Relaxed structures from a DFT study of C on O's site next to Si on Hf's site in HfO2 (P21/c); at a 3-fold site of O

They can include metastable forms, forms that only their symmetry keeps from distorting, and reference structures, such as a clean host or a free molecule. Many lattices were held, and may come from another functional. Learned potentials proposed many of the starting structures, and made any amorphous part.

A supercell with the defect (1 C, 31 Hf, 63 O and 1 Si atoms, charge +3, net moment 1 μB), relaxed in r2SCAN:
96
Lattice="1.7293 0 -10.4475 9.3624 0 5.2101 -5.1136 -10.3633 0.0068" pbc="T T T"
C -0.501 -7.049 -9.637
Hf -2.595 -10.294 -8.814
O -0.941 -6.158 -8.746
O 4.371 -0.74 -8.733
O 1.213 -8.942 -8.032
O 1.025 -3.878 -7.959
O 1.522 -6.589 -7.837
O 1.541 -1.344 -7.715
O -1.675 -9.351 -7.184
O 3.323 -4.332 -7.02
Hf -0.03 -5.41 -6.765
Hf 5.058 -5.376 -6.764
Hf 5.074 -0.19 -6.778
Hf 2.241 -8.007 -6.274
Hf 2.175 -2.819 -6.288
Hf 7.28 -2.799 -6.338
O 3.871 -1.645 -6.055
O 3.945 -6.941 -6.042
O -1.236 -6.842 -5.995
O 0.633 -9.109 -5.371
O 5.671 -3.892 -5.353
O 0.613 -3.961 -5.348
O 6.001 -9.102 -5.224
O 1.125 -6.449 -5.145
O 6.182 -6.418 -5.129
O 1.109 -1.252 -5.099
O 6.209 -1.257 -5.132
O -2.15 -8.693 -4.463
O 8.018 -3.509 -4.476
O 2.955 -8.656 -4.396
O 2.909 -3.424 -4.412
Hf 9.706 -2.422 -4.162
Hf -0.464 -7.562 -4.148
Hf 4.655 -7.548 -4.105
Hf -0.434 -2.409 -4.141
Hf 4.625 -2.318 -4.137
Hf 1.756 -10.176 -3.705
Hf -3.37 -10.137 -3.678
Hf 1.768 -4.975 -3.703
Hf 6.728 -4.905 -3.746
O 3.489 -6.034 -3.435
O 8.593 -0.894 -3.417
O 3.463 -0.825 -3.372
O -1.715 -6.175 -3.292
O 0.197 -9.021 -2.717
O 5.271 -9.045 -2.691
O 0.174 -3.866 -2.715
O 5.259 -3.813 -2.727
O 0.672 -6.498 -2.492
O 5.775 -6.506 -2.511
O 0.719 -1.33 -2.475
O 5.783 -1.322 -2.513
O 7.629 -4.325 -1.899
O 2.482 -9.534 -1.788
O 2.489 -4.326 -1.796
O -2.578 -9.361 -1.72
Hf -0.886 -5.35 -1.547
Hf 4.22 -5.38 -1.516
Hf 4.224 -0.176 -1.514
Hf 9.307 -0.213 -1.502
Hf 1.366 -7.987 -1.134
Hf 6.427 -7.971 -1.091
Hf 1.352 -2.804 -1.082
Hf 6.454 -2.814 -1.114
O 3.058 -6.916 -0.831
O 3.061 -1.702 -0.82
O 8.163 -1.738 -0.803
O -2.298 -6.651 -0.519
O 4.865 -9.102 -0.089
O -0.214 -3.985 -0.106
O 4.87 -3.892 -0.117
O -0.259 -8.982 -0.015
O 5.353 -6.424 0.101
O 0.205 -1.307 0.128
O 5.388 -1.21 0.087
O 0.273 -6.57 0.19
O 2.07 -8.645 0.815
O 7.221 -3.513 0.75
O 2.067 -3.4 0.837
Hf 3.781 -7.545 1.067
Hf 3.806 -2.346 1.06
Si -0.569 -7.727 1.212
Hf 0.997 -10.22 1.544
Hf 0.91 -4.933 1.516
Hf 6.005 -4.947 1.507
O 2.611 -6.026 1.784
O 7.785 -0.913 1.84
O 4.423 -9.014 2.528
O 4.439 -3.833 2.49
O 4.9 -6.498 2.699
O 4.904 -1.299 2.704
O 6.78 -4.265 3.358
O 1.683 -9.542 3.47
Hf 8.511 -0.256 3.726
Hf 5.496 -7.916 4.045
O 7.287 -1.743 4.404

A supercell with the defect (1 C, 31 Hf, 63 O and 1 Si atoms, charge +3, net moment 1 μB), relaxed in HSE06:
96
Lattice="1.7293 0 -10.4475 9.3624 0 5.2101 -5.1136 -10.3633 0.0068" pbc="T T T"
C -0.497 -7.04 -9.643
Hf -2.601 -10.302 -8.806
O -0.946 -6.166 -8.749
O 4.354 -0.766 -8.706
O 1.231 -8.935 -8.042
O 1.036 -3.88 -7.964
O 1.512 -6.584 -7.834
O 1.532 -1.34 -7.704
O -1.674 -9.348 -7.192
O 3.337 -4.311 -7.038
Hf -0.032 -5.41 -6.766
Hf 5.054 -5.378 -6.764
Hf 5.063 -0.197 -6.77
Hf 2.246 -8.009 -6.275
Hf 2.179 -2.822 -6.286
Hf 7.282 -2.799 -6.339
O 3.929 -6.919 -6.021
O -1.242 -6.832 -5.986
O 3.859 -1.633 -6.032
O 0.644 -9.11 -5.379
O 0.622 -3.962 -5.356
O 5.683 -3.894 -5.36
O 6.026 -9.105 -5.225
O 1.114 -6.452 -5.139
O 6.171 -6.423 -5.125
O 1.096 -1.255 -5.089
O 6.196 -1.261 -5.122
O -2.141 -8.705 -4.477
O 8.025 -3.522 -4.495
O 2.971 -8.679 -4.418
O 2.919 -3.441 -4.428
Hf 9.697 -2.424 -4.161
Hf -0.47 -7.562 -4.148
Hf 4.65 -7.547 -4.104
Hf -0.442 -2.408 -4.141
Hf 4.621 -2.32 -4.134
Hf 6.734 -4.906 -3.752
Hf 1.76 -10.176 -3.704
Hf -3.365 -10.137 -3.677
Hf 1.771 -4.977 -3.704
O 3.475 -6.056 -3.416
O 8.582 -0.914 -3.396
O 3.455 -0.839 -3.356
O -1.72 -6.18 -3.286
O 0.209 -9.023 -2.723
O 5.277 -9.048 -2.694
O 0.183 -3.868 -2.724
O 5.27 -3.817 -2.736
O 0.661 -6.495 -2.485
O 5.765 -6.505 -2.507
O 0.71 -1.328 -2.466
O 5.773 -1.32 -2.505
O 7.639 -4.315 -1.916
O 2.495 -9.514 -1.808
O 2.5 -4.309 -1.816
O -2.568 -9.349 -1.735
Hf -0.889 -5.34 -1.557
Hf 4.216 -5.382 -1.517
Hf 4.221 -0.178 -1.515
Hf 9.301 -0.212 -1.499
Hf 1.369 -7.986 -1.132
Hf 6.432 -7.972 -1.092
Hf 1.359 -2.805 -1.08
Hf 6.459 -2.817 -1.116
O 3.047 -6.898 -0.812
O 3.051 -1.685 -0.801
O 8.149 -1.719 -0.782
O -2.297 -6.644 -0.513
O 4.878 -9.101 -0.094
O -0.202 -3.989 -0.113
O 4.882 -3.891 -0.125
O -0.251 -8.976 -0.02
O 5.343 -6.425 0.106
O 0.19 -1.312 0.138
O 5.376 -1.209 0.095
O 0.284 -6.576 0.202
O 7.23 -3.529 0.731
O 2.088 -8.669 0.792
O 2.082 -3.42 0.816
Hf 3.778 -7.545 1.066
Hf 3.804 -2.344 1.061
Si -0.565 -7.721 1.21
Hf 1.002 -10.217 1.544
Hf 0.916 -4.932 1.517
Hf 6.008 -4.947 1.504
O 2.602 -6.045 1.805
O 7.771 -0.934 1.862
O 4.437 -9.015 2.525
O 4.452 -3.833 2.482
O 4.894 -6.497 2.706
O 4.892 -1.294 2.713
O 6.791 -4.25 3.339
O 1.699 -9.524 3.451
Hf 8.507 -0.261 3.726
Hf 5.503 -7.916 4.042
O 7.273 -1.726 4.424

A supercell with the defect (1 C, 31 Hf, 63 O and 1 Si atoms, charge +3, net moment 1 μB), relaxed in PBEsol:
96
Lattice="1.7293 0 -10.4475 9.3624 0 5.2101 -5.1136 -10.3633 0.0068" pbc="T T T"
C -0.502 -7.038 -9.648
Hf -2.597 -10.29 -8.813
O -0.946 -6.162 -8.749
O 4.367 -0.747 -8.726
O 1.207 -8.949 -8.022
O 1.027 -3.877 -7.956
O 1.523 -6.587 -7.835
O 1.54 -1.346 -7.718
O -1.678 -9.36 -7.174
O 3.327 -4.331 -7.022
Hf -0.025 -5.415 -6.762
Hf 5.061 -5.381 -6.764
Hf 5.075 -0.198 -6.775
Hf 2.24 -8.013 -6.273
Hf 2.174 -2.824 -6.289
Hf 7.279 -2.805 -6.338
O 3.869 -1.649 -6.051
O 3.943 -6.941 -6.04
O -1.234 -6.847 -5.999
O 0.633 -9.111 -5.366
O 5.671 -3.893 -5.352
O 0.613 -3.963 -5.345
O 5.989 -9.108 -5.226
O 1.124 -6.447 -5.146
O 6.182 -6.418 -5.13
O 1.11 -1.25 -5.101
O 6.209 -1.257 -5.133
O -2.152 -8.687 -4.459
O 8.019 -3.508 -4.475
O 2.955 -8.655 -4.394
O 2.911 -3.424 -4.413
Hf 9.708 -2.416 -4.162
Hf -0.462 -7.558 -4.148
Hf 4.656 -7.545 -4.105
Hf -0.43 -2.402 -4.14
Hf 4.626 -2.314 -4.136
Hf 1.752 -10.172 -3.705
Hf -3.373 -10.131 -3.676
Hf 1.768 -4.971 -3.704
Hf 6.723 -4.9 -3.747
O 3.489 -6.033 -3.433
O 8.593 -0.89 -3.416
O 3.462 -0.824 -3.372
O -1.712 -6.167 -3.297
O 0.198 -9.02 -2.716
O 5.273 -9.042 -2.689
O 0.177 -3.865 -2.712
O 5.258 -3.811 -2.724
O 0.673 -6.499 -2.496
O 5.777 -6.506 -2.512
O 0.718 -1.332 -2.478
O 5.783 -1.322 -2.514
O 7.63 -4.33 -1.899
O 2.482 -9.538 -1.785
O 2.491 -4.328 -1.797
O -2.578 -9.364 -1.724
Hf -0.878 -5.351 -1.55
Hf 4.224 -5.385 -1.515
Hf 4.227 -0.182 -1.515
Hf 9.31 -0.218 -1.502
Hf 1.365 -7.99 -1.135
Hf 6.424 -7.976 -1.09
Hf 1.351 -2.808 -1.082
Hf 6.454 -2.82 -1.114
O 3.059 -6.918 -0.831
O 3.059 -1.701 -0.818
O 8.165 -1.74 -0.803
O -2.304 -6.646 -0.524
O 4.864 -9.103 -0.087
O -0.214 -3.981 -0.104
O 4.873 -3.894 -0.115
O -0.256 -8.99 -0.018
O 5.354 -6.422 0.1
O 0.207 -1.307 0.127
O 5.388 -1.212 0.085
O 0.272 -6.559 0.179
O 2.061 -8.631 0.821
O 7.223 -3.509 0.751
O 2.072 -3.402 0.834
Hf 3.783 -7.539 1.069
Hf 3.81 -2.342 1.061
Si -0.567 -7.727 1.211
Hf 0.994 -10.215 1.543
Hf 0.911 -4.926 1.515
Hf 6.005 -4.942 1.507
O 2.611 -6.024 1.785
O 7.785 -0.908 1.838
O 4.419 -9.015 2.528
O 4.441 -3.833 2.492
O 4.901 -6.5 2.697
O 4.904 -1.303 2.702
O 6.784 -4.265 3.358
O 1.681 -9.545 3.469
Hf 8.512 -0.259 3.727
Hf 5.492 -7.925 4.048
O 7.286 -1.744 4.404

A supercell with the defect (1 C, 31 Hf, 63 O and 1 Si atoms, charge +3, net moment 1 μB), relaxed in RPBE:
96
Lattice="1.7293 0 -10.4475 9.3624 0 5.2101 -5.1136 -10.3633 0.0068" pbc="T T T"
C -0.511 -7.068 -9.637
Hf -2.577 -10.278 -8.826
O -0.949 -6.179 -8.741
O 1.184 -8.948 -8.016
O 1.009 -3.875 -7.953
O 1.539 -6.592 -7.847
O 1.563 -1.346 -7.731
O -1.672 -9.348 -7.175
O 3.294 -4.375 -6.984
Hf -0.025 -5.413 -6.762
Hf 5.06 -5.375 -6.764
Hf 5.085 -0.181 -6.789
Hf 2.238 -8.006 -6.275
Hf 2.173 -2.817 -6.293
Hf 7.278 -2.802 -6.336
O 3.976 -6.986 -6.083
O 3.887 -1.665 -6.094
O -1.231 -6.85 -6.001
O 0.618 -9.11 -5.362
O 0.6 -3.965 -5.339
O 5.653 -3.892 -5.346
O 5.977 -9.099 -5.218
O 1.14 -6.443 -5.155
O 6.191 -6.412 -5.132
O 6.225 -1.251 -5.143
O 1.127 -1.245 -5.112
O -2.162 -8.679 -4.444
O 2.926 -8.615 -4.357
O 8.009 -3.494 -4.449
O 2.888 -3.389 -4.383
Hf 9.716 -2.416 -4.166
Hf -0.46 -7.562 -4.148
Hf 4.656 -7.549 -4.105
Hf -0.427 -2.406 -4.142
Hf 4.627 -2.314 -4.141
Hf 1.75 -10.175 -3.706
Hf -3.376 -10.136 -3.676
Hf 1.767 -4.972 -3.704
Hf 6.719 -4.904 -3.74
O 3.515 -5.994 -3.472
O 8.615 -0.858 -3.453
O 3.479 -0.8 -3.397
O -1.711 -6.17 -3.298
O 0.183 -9.019 -2.708
O 5.265 -9.04 -2.685
O 0.161 -3.863 -2.707
O 5.242 -3.807 -2.718
O 0.686 -6.503 -2.504
O 5.786 -6.508 -2.513
O 0.731 -1.335 -2.485
O 5.797 -1.326 -2.523
O 7.616 -4.346 -1.876
O 2.463 -4.364 -1.757
O 2.455 -9.574 -1.746
O -2.592 -9.382 -1.693
Hf -0.88 -5.359 -1.541
Hf 4.222 -5.38 -1.513
Hf 4.227 -0.177 -1.512
Hf 9.314 -0.214 -1.507
Hf 1.363 -7.989 -1.135
Hf 6.421 -7.97 -1.087
Hf 1.346 -2.803 -1.082
Hf 6.453 -2.813 -1.114
O 3.083 -6.955 -0.867
O 3.081 -1.736 -0.854
O 8.193 -1.775 -0.84
O -2.298 -6.663 -0.521
O 4.847 -9.105 -0.081
O -0.228 -3.981 -0.097
O 4.857 -3.895 -0.107
O -0.277 -8.993 -0.014
O 5.364 -6.419 0.098
O 0.223 -1.295 0.115
O 5.405 -1.209 0.076
O 0.262 -6.557 0.167
O 7.207 -3.486 0.779
O 2.026 -8.589 0.863
O 2.039 -3.355 0.88
Hf 3.782 -7.543 1.071
Hf 3.806 -2.345 1.059
Si -0.57 -7.734 1.21
Hf 0.988 -10.22 1.543
Hf 0.906 -4.931 1.515
Hf 6.002 -4.947 1.513
O 2.636 -5.982 1.743
O 2.679 -0.683 1.662
O 7.811 -0.868 1.799
O 4.403 -9.013 2.535
O 4.424 -3.831 2.499
O 4.91 -6.502 2.693
O 4.917 -1.309 2.692
O 6.767 -4.289 3.385
O 1.651 -9.581 3.507
Hf 8.512 -0.25 3.726
Hf 5.492 -7.92 4.054
O 7.31 -1.774 4.37
